Relaxed structures: amorphous Zn67Sn19Ga14 oxide

A learned potential made each cell by melting and quenching, and DFT then relaxed it at 0 K.

A cell of the glass, with its volume free (Ga6O54Sn8Zn29), relaxed in r2SCAN+rVV10:
97
Lattice="10.5517 0 0 0 10.5517 0 0 0 10.5517" pbc="T T T"
O 8.734 4.736 0.071
O 0.958 6.436 0.083
O 5.923 2.332 0.16
Sn 1.737 10.438 0.255
Zn 2.84 3.059 0.361
Sn 4.775 0.775 0.645
O 6.4 7.593 0.786
Zn 4.435 8.173 0.811
O 9.14 1.794 0.939
Sn 10.1 7.622 1.102
O 1.378 3.921 1.162
O 3.88 5.527 1.15
O 8.765 9.191 1.345
Zn 7.325 1.805 1.44
O 0.95 8.992 1.545
O 3.332 10.236 1.616
O 6.433 10.535 1.616
Ga 2.045 5.518 1.654
O 1.086 1.12 1.773
Zn 0.057 2.84 1.942
Zn 7.978 4.845 1.926
Zn 9.774 0.198 1.991
O 3.871 2.24 1.977
O 8.692 6.709 2.247
Ga 7.421 8.123 2.236
O 0.797 6.633 2.609
O 3.631 7.743 2.575
O 6.17 4.967 2.68
Zn 5.262 3.275 2.824
O 9.376 3.917 2.939
Ga 4.541 6.079 3.014
Sn 2.679 1.064 3.2
O 6.81 2.113 3.359
O 2.861 5.262 3.412
Sn 1.83 8.187 3.501
Zn 10.059 5.587 3.739
Zn 7.127 0.124 3.808
O 9.152 0.548 3.794
O 7.032 8.704 3.899
Zn 8.665 2.523 4.104
O 1.702 10.108 4.149
O 1.522 2.447 4.157
O 4.174 0.698 4.614
O 4.338 3.481 4.667
O 5.236 6.353 4.724
O 10.448 8.132 4.701
Zn 6.664 5.061 4.823
Sn 2.407 4.087 4.927
O 8.469 5.811 4.865
Zn 8.514 7.74 4.969
Zn 10.231 10.076 5.05
O 0.799 5.387 5.36
O 2.496 7.866 5.419
Sn 5.412 2.072 5.622
Zn 5.733 7.905 5.586
Zn 3.25 9.821 5.745
O 6.948 0.715 5.81
O 9.667 2.947 5.764
O 6.872 3.464 5.865
Zn 0.748 1.894 6.15
Zn 9.376 4.756 6.262
Ga 0.981 7.11 6.27
O 7.468 8.186 6.514
Zn 8.174 2.142 6.684
O 2.257 3.122 6.702
O 10.096 0.407 6.817
O 4.838 9.187 6.779
O 2.218 0.39 7.009
Zn 6.7 9.909 7.161
O 0.153 8.338 7.454
O 5.074 2.007 7.601
O 9.018 5.901 7.701
O 1.365 6.093 7.938
Zn 8.775 7.949 7.937
Ga 0.891 9.981 7.902
Zn 3.257 1.703 8.024
Zn 1.931 4.245 8.202
Zn 4.195 8.909 8.527
O 8.014 2.189 8.591
Zn 9.024 0.53 8.742
O 7.796 9.63 8.759
Zn 6.193 3.064 8.891
O 0.197 3.684 8.945
O 2.267 9.215 9.213
O 3.44 4.018 9.338
O 6.13 5.012 9.335
Sn 10.155 5.556 9.272
Zn 2.085 7.295 9.251
O 0.199 0.179 9.52
O 4.007 7.196 9.571
Zn 9.239 2.924 9.924
Ga 4.468 5.424 9.921
O 9.097 7.287 9.898
O 3.042 1.3 9.984
O 5.065 9.696 10.047
Zn 7.358 6.2 10.147
Zn 7.06 9.467 10.503

A cell of the glass, with its volume free (Ga6O57Sn9Zn30), relaxed in r2SCAN+rVV10:
102
Lattice="10.6268 0 0 0 10.6268 0 0 0 10.6268" pbc="T T T"
O 4.442 0.522 0.008
O 9.123 6.533 0.034
O 6.318 5.785 0.118
Ga 6.738 3.856 0.202
Zn 9.407 1.011 0.338
O 1.139 6.733 0.405
Sn 3.084 7.187 0.457
O 9.588 9.634 0.649
O 0.765 0.932 0.901
O 2.864 2.965 0.984
Zn 5.607 9.401 1.156
Zn 0.946 9.651 1.184
O 7.296 8.415 1.333
O 8.141 4.424 1.405
Sn 7.657 6.428 1.495
Sn 4.388 1.757 1.586
O 5.579 3.375 1.633
O 2.541 8.75 1.641
O 0.466 4.486 2.001
O 5.982 0.534 2.083
O 3.627 6.277 2.142
O 9.072 1.868 2.213
Zn 0.386 6.536 2.185
Ga 8.933 8.989 2.324
Ga 9.467 3.685 2.413
Zn 2.1 3.621 2.75
Zn 4.985 4.95 2.71
O 9.21 7.115 2.738
Zn 0.137 0.955 2.787
O 4.954 8.697 2.938
Zn 7.502 1.139 3.138
O 10.609 9.656 3.082
O 6.536 6.036 3.152
O 3.695 1.256 3.4
Sn 3.207 7.803 3.446
O 7.95 9.84 3.685
O 1.183 2.135 3.846
O 1.333 6.984 3.836
Zn 4.989 10.51 3.789
O 3.654 4.088 3.893
Zn 6.577 8.386 3.998
O 9.388 4.373 4.225
Zn 7.945 5.66 4.486
Zn 0.582 8.67 4.703
O 2.561 9.362 4.679
O 6.314 1.641 4.764
Zn 2.404 0.72 4.89
O 9.087 1.733 4.933
Zn 4.529 2.649 4.901
Zn 0.092 5.825 4.943
O 3.973 6.901 5.17
Zn 9.001 10.449 5.25
Sn 0.094 2.738 5.441
O 7.374 7.296 5.371
O 5.456 9.516 5.429
Zn 7.697 2.921 5.53
Zn 3.046 5.124 5.546
O 1.204 4.38 5.63
O 6.757 4.577 5.839
Zn 5.729 6.433 5.809
O 10.105 7.345 6.015
O 0.074 9.979 6.034
Zn 3.779 8.859 6.147
O 4.083 1.118 6.233
O 1.359 1.536 6.524
Sn 6.097 0.45 6.555
O 4.151 3.795 6.678
Zn 8.276 8.263 6.75
O 7.871 10.157 6.776
O 9.792 3.429 7.094
O 1.992 6.221 7.156
O 7 2.252 7.425
Zn 3.035 2.158 7.515
Ga 0.534 7.267 7.561
Sn 5.892 4.109 7.658
Zn 0.998 4.444 7.749
O 5.471 6.15 7.759
Sn 0.64 10.603 7.824
O 3.267 8.65 7.932
Zn 3.583 6.713 8.024
O 5.496 10.539 8.39
O 10.352 5.82 8.452
O 7.838 7.647 8.594
O 0.21 8.749 8.619
Sn 8.863 2.662 8.667
O 2.165 3.306 8.814
O 7.679 4.412 8.813
O 2.297 0.436 8.875
O 9.803 0.872 8.861
Ga 8.591 5.984 8.959
Ga 3.861 9.97 9.151
Zn 5.953 7.182 9.416
O 5.32 3.311 9.474
Zn 6.007 1.304 9.598
O 3.58 5.857 9.753
Zn 9.276 8.437 9.854
O 10.234 3.344 10.038
Zn 3.541 3.998 10.06
O 7.655 2.078 10.268
Zn 1.373 2.203 10.254
O 4.609 8.431 10.291
Zn 0.124 5.136 10.541

A cell of the glass, with its volume free (Ga6O54Sn8Zn29), relaxed in r2SCAN+rVV10:
97
Lattice="10.6532 0 0 0 10.6532 0 0 0 10.6532" pbc="T T T"
Zn 4.827 1.091 0.123
Zn 0.631 5.179 0.091
Zn 7.979 10.61 0.177
Ga 6.776 4.025 0.319
O 1.386 9.673 0.576
O 5.269 3.034 0.799
O 9.29 9.02 0.969
O 6.364 0.281 1.145
Ga 8.233 7.426 1.181
Zn 9.56 2.385 1.28
O 6.76 5.663 1.335
O 2.631 1.886 1.44
Sn 0.477 7.968 1.432
O 0.207 3.902 1.46
O 9.794 6.469 1.687
O 2.455 7.389 1.838
Zn 2.035 0.129 2.148
Zn 4.237 2.782 2.441
O 7.161 8.023 2.594
Zn 9.649 10.127 2.552
O 0.052 1.12 2.672
O 8.378 2.765 2.748
Zn 1.437 2.956 2.669
O 3.883 10.158 2.723
Zn 9.69 4.695 2.809
Zn 2.867 5.868 3.008
Sn 5.908 10.553 3.02
O 0.657 9.1 3.096
Sn 6.494 6.252 3.35
O 3.062 3.991 3.431
Zn 3.387 8.488 3.407
O 5.488 1.773 3.572
O 4.556 6.914 3.654
O 8.149 10.611 3.677
Ga 6.887 2.992 3.827
O 5.752 4.425 3.753
O 8.275 5.315 3.899
O 0.131 3.362 4.106
Sn 9.514 1.771 4.276
O 1.645 6.06 4.628
Zn 7.998 8.846 4.649
Zn 0.706 7.996 4.687
O 5.827 9.574 4.758
Zn 4.24 4.43 5.005
O 9.553 7.726 5.034
O 7.848 2.372 5.258
O 6.922 7.064 5.264
O 2.572 8.417 5.402
Zn 0.96 4.382 5.479
Zn 5.129 7.745 5.605
O 10.422 0.805 5.781
Sn 8.666 6.053 5.762
Ga 2.575 6.674 6.154
O 4.304 6.058 6.311
O 10.017 4.78 6.429
O 2.84 0.725 6.497
O 5.089 3.562 6.533
Ga 6.107 10.255 6.488
O 7.818 9.52 6.681
O 2.183 3.345 6.797
Zn 1.11 1.612 6.883
Zn 7.163 2.803 7.003
Zn 2.983 9.557 6.997
O 7.453 4.888 7.134
Zn 9.176 0.263 7.151
O 5.802 1.197 7.227
O 4.922 8.989 7.209
Sn 3.983 2.109 7.271
Zn 5.589 5.215 7.554
O 1.598 6.329 7.609
O 9.19 6.955 7.732
O 8.617 1.916 7.93
Zn 1.521 4.51 8.24
Zn 9.046 4.997 8.251
Zn 0.448 7.719 8.295
Sn 8.21 8.492 8.498
O 1.941 9.061 8.528
O 9.93 9.495 8.469
O 0.805 1.623 8.894
O 10.443 4.197 9.191
Zn 5.257 9.227 9.16
O 3.902 2.174 9.254
Ga 9.64 2.449 9.316
O 7.042 9.868 9.29
O 5.772 4.855 9.49
O 4.384 7.457 9.748
Zn 0.416 10.493 9.699
Zn 4.142 4.036 10.07
O 2.307 4.296 10.066
O 7.668 7.265 10.053
Zn 2.087 2.286 10.228
O 3.965 10.111 10.242
O 0.969 7.134 10.266
Sn 2.769 8.468 10.275
O 8.339 3.348 10.502
Zn 5.857 6.598 10.462
O 9.582 0.977 10.591

A cell of the glass, with its volume free (Ga6O54Sn8Zn29), relaxed in r2SCAN+rVV10:
97
Lattice="10.6119 0 0 0 10.6119 0 0 0 10.6119" pbc="T T T"
Ga 4.068 8.579 0.011
O 8.257 6.57 0.217
O 3.605 2.179 0.265
O 5.418 7.408 0.415
O 8.537 3.677 0.531
O 6.643 1.311 0.624
O 5.886 4.252 0.83
Zn 1.848 1.689 0.945
Ga 4.816 0.932 0.973
O 0.505 3.057 1.064
Zn 9.977 7.105 1.092
O 3.087 5.213 1.158
O 2.768 8.432 1.424
O 9.47 0.601 1.518
Zn 7.504 5.26 1.475
O 7.652 8.978 1.618
Zn 1.292 4.73 1.836
Zn 9.41 2.581 1.912
Zn 4.264 3.693 1.889
Zn 7.54 0.22 2.003
O 4.854 9.98 2.058
Zn 3.632 6.71 2.235
Zn 6.137 8.358 2.446
O 4.533 1.866 2.637
O 10.541 5.908 2.615
O 1.496 0.676 2.665
O 0.037 8.549 2.767
Zn 2.859 9.843 2.763
Ga 10.479 10.336 2.871
O 7.728 5.513 3.289
O 1.76 3.625 3.526
O 5.129 7.24 3.5
O 4.641 4.529 3.63
Ga 5.024 0.48 3.726
O 9.591 2.856 3.763
O 6.901 0.149 3.871
Zn 9.329 4.761 3.956
O 2.491 6.763 3.973
Sn 0.514 7.161 4.114
Zn 6.13 5.66 4.24
Sn 0.778 2.167 4.417
Zn 2.869 4.904 4.386
O 3.802 9.86 4.543
O 10.281 0.294 4.667
Zn 3.897 7.954 4.855
Zn 5.028 3.321 5.066
O 10.131 5.905 5.275
O 5.257 1.499 5.381
O 2.06 1.06 5.52
O 1.056 8.244 5.75
Sn 7.013 0.465 5.865
O 3.448 4.132 6.074
O 6.156 4.709 6.07
O 7.736 9.236 6.234
Sn 0.939 10.149 6.202
O 0.404 2.957 6.359
Zn 3.814 0.542 6.453
O 7.948 2.015 6.631
O 4.392 7.36 6.65
Zn 4.648 5.456 7.116
Zn 10.608 6.004 7.096
Zn 5.889 8.465 7.147
Sn 2.043 3.617 7.349
O 5.603 10.395 7.274
Zn 9.698 1.936 7.395
Zn 6.947 3.53 7.413
Zn 2.578 7.707 7.515
O 2.511 9.763 7.452
O 1.816 5.771 7.571
O 10.137 10.422 7.636
Ga 8.701 9.048 7.797
O 3.222 1.944 7.861
O 9.556 7.419 7.951
O 9.487 4.658 8.267
O 7.014 7.781 8.572
O 6.101 2.351 8.876
O 4.041 4.906 8.901
Sn 8.261 6.174 8.863
Zn 2.783 0.387 9
O 6.824 4.83 8.961
Zn 6.252 0.386 9.071
Zn 4.211 2.982 9.218
O 1.554 3.556 9.24
O 9.661 1.969 9.345
O 8.058 10.098 9.304
O 2.794 7.711 9.502
Zn 2.294 5.636 9.762
Sn 10.329 3.865 9.969
O 4.482 10.298 9.985
Sn 9.899 0.099 10.077
Zn 5.293 5.66 10.167
O 1.341 0.169 10.297
Ga 6.906 3.049 10.423
Zn 7.273 8.379 10.485
O 10.158 8.754 10.508
O 0.431 5.704 10.56
Zn 1.407 8.617 10.568

A cell of the glass, with its volume free (Ga6O57Sn9Zn30), relaxed in r2SCAN+rVV10:
102
Lattice="10.8125 0 0 0 10.8125 0 0 0 10.8125" pbc="T T T"
Zn 7.389 7.757 0.139
O 4.595 3.909 0.266
Sn 8.413 4.488 0.26
O 0.098 9.615 0.488
O 7.114 5.91 0.67
Zn 3.325 2.812 1.103
Zn 5.321 5.456 1.083
O 5.801 0.94 1.204
Sn 7.729 1.45 1.363
O 5.021 9.272 1.623
O 2.413 0.219 1.666
O 9.767 5.368 1.696
Zn 3.848 7.664 1.667
O 1.97 7.982 1.792
O 1.436 3.568 1.868
O 8.124 8.161 1.948
Zn 9.639 9.346 1.898
O 8.468 3.182 1.968
O 8.348 0.004 2.621
Sn 4.389 0.111 2.654
Sn 10.358 3.699 2.663
O 4.691 6.234 2.669
Ga 1.743 9.551 2.672
O 3.977 2.081 2.773
Zn 1.771 1.738 2.91
O 10.612 1.714 2.886
Zn 8.612 6.505 2.901
Zn 6.803 9.186 2.919
O 0.079 9.784 3.422
O 7.398 5.187 3.742
O 3.006 10.076 4.01
O 5.784 10.469 4.025
Sn 9.578 0.571 4.228
Sn 5.685 6.042 4.361
O 9.657 7.218 4.513
O 6.592 7.846 4.477
O 10.245 4.039 4.648
O 8.129 1.903 4.735
Zn 4.09 2.574 4.652
O 2.206 2.16 4.756
Zn 8.014 3.794 4.974
O 4.557 4.474 5.022
Zn 10.739 8.777 5.163
O 4.143 7.251 5.261
Zn 6.805 0.718 5.439
Zn 2.953 5.366 5.428
O 9.013 9.833 5.369
Zn 2.044 0.317 5.536
Zn 10.435 5.806 5.455
Zn 8.174 8.109 5.528
Zn 5.25 9.015 5.475
O 0.075 0.989 5.708
Zn 0.719 2.931 5.804
O 1.45 6.528 5.866
O 5.268 1.838 6
Ga 2.788 7.951 6.334
O 1.46 9.272 6.271
O 6.923 4.772 6.378
O 6.361 10.089 6.687
Zn 5.451 3.596 6.779
O 2.167 4.148 6.783
O 8.04 7.422 7.344
Zn 4.846 0.396 7.425
O 2.873 0.903 7.429
O 10.288 5.252 7.37
O 3.996 9.151 7.358
Zn 10.173 0.871 7.494
O 8.486 2.465 7.817
Ga 7.087 5.887 7.837
O 0.4 2.626 7.87
O 2.973 6.884 7.925
Sn 1.359 5.743 7.959
Zn 7.384 9.181 8.107
Zn 2.061 9.982 8.128
Sn 2.439 2.687 8.303
O 8.696 10.631 8.261
O 4.408 3.357 8.392
Ga 9.672 3.739 8.38
O 5.441 6.251 8.496
Zn 9.491 6.945 8.765
O 0.455 10.733 8.961
O 5.887 0.857 9.135
Ga 7.77 1.302 9.059
O 8.349 5.218 9.089
Sn 4.306 7.947 9.084
O 0.524 7.019 9.29
O 2.099 4.524 9.407
Zn 4.097 5.082 9.483
O 6.085 8.77 9.692
O 8.783 8.407 9.804
O 2.817 9.249 9.846
Ga 9.742 10.005 9.827
Zn 5.421 2.581 9.958
O 10.053 3.638 10.238
O 2.33 2.012 10.289
O 7.319 2.8 10.493
Zn 1.659 0.134 10.628
O 8.546 0.486 10.655
O 4.023 6.744 10.703
Zn 1.335 8.055 10.731
Zn 5.626 10.328 10.694
Zn 1.049 3.641 10.782

A cell of the glass, with its volume free (Ga6O54Sn8Zn29), relaxed in r2SCAN+rVV10:
97
Lattice="10.5454 0 0 0 10.5454 0 0 0 10.5454" pbc="T T T"
Zn 5.964 7.115 0.082
O 3.283 0.695 0.225
O 8.219 9.946 0.337
Zn 5.024 10.432 0.382
Zn 10.417 1.58 0.689
O 4.552 3.578 0.655
O 1.802 5.919 0.654
Ga 1.876 10.015 0.724
O 6.534 1.474 0.808
O 0.052 8.038 0.79
Zn 3.105 2.382 1.236
Sn 8.696 8.215 1.292
O 2.754 8.536 1.34
Sn 0.669 4.379 1.351
O 7.359 4.343 1.643
O 9.799 3.03 1.759
O 0.831 0.445 1.887
Ga 7.33 0.213 1.978
Sn 5.849 2.999 2.027
O 5.69 6.801 2.006
Ga 1.434 7.255 2.071
O 5.65 9.802 2.229
O 2.109 3.514 2.416
Zn 4.328 8.046 2.415
O 0.216 5.815 2.677
O 8.658 9.755 2.833
O 4.386 1.91 2.922
O 8.251 7.168 2.965
Sn 6.936 5.672 3.133
Zn 8.808 3.207 3.327
O 7.314 1.818 3.372
O 2.945 6.914 3.388
O 0.644 8.364 3.5
Zn 0.08 10.2 3.48
O 5.485 4.35 3.579
Zn 4.818 0.198 3.714
Zn 1.706 2.571 3.969
Zn 9.941 6.908 4.113
O 8.215 4.703 4.511
Zn 2.75 5.416 4.475
O 10.381 2.926 4.634
Zn 8.104 9.113 4.619
Zn 4.557 3.027 4.718
Zn 2.143 8.171 4.7
O 3.732 9.342 4.809
O 1.489 0.843 4.905
O 6.583 10.238 5.024
Ga 7.06 1.455 5.244
O 2.815 3.68 5.208
O 9.687 10.302 5.344
Zn 10.041 4.683 5.437
O 0.889 5.984 5.39
O 4.395 1.192 5.547
O 8.866 7.665 5.584
Ga 2.88 0.177 5.882
Zn 5.249 9.141 5.938
Sn 10.333 1.493 6.023
O 6.087 2.877 6.095
O 8.4 1.974 6.436
O 1.487 8.62 6.529
O 3.445 6.062 6.574
Zn 10.029 8.834 6.723
Sn 7.53 3.879 7.044
Zn 3.008 4.005 7.096
O 6.888 5.736 7.089
Sn 1.51 6.574 7.227
O 9.471 4.272 7.303
O 6.032 8.246 7.309
Zn 4.96 1.459 7.443
Zn 8.291 7.012 7.365
Zn 5.109 6.508 7.499
O 0.909 2.028 7.559
O 3.224 0.117 7.699
O 10.189 7.052 7.989
O 8.578 9.253 8.134
O 1.556 4.756 8.17
O 3.923 2.857 8.321
Zn 2.209 9.221 8.409
O 6.36 0.683 8.46
Ga 6.764 9.424 8.602
Sn 0.091 3.464 8.797
Zn 2.479 1.529 9.037
O 2.183 7.419 8.956
O 7.099 3.69 9.071
Zn 5.118 3.938 9.438
O 4.938 5.925 9.401
Zn 9.617 10.258 9.421
O 9.404 1.814 9.526
Zn 7.459 1.787 9.616
O 1.01 10.247 9.606
Zn 0.229 6.805 9.841
Zn 3.216 6.171 10.049
O 5.649 8.904 9.98
O 10.007 4.872 10.178
O 1.334 2.814 10.323
Zn 8.063 4.919 10.446
O 7.922 6.898 10.494
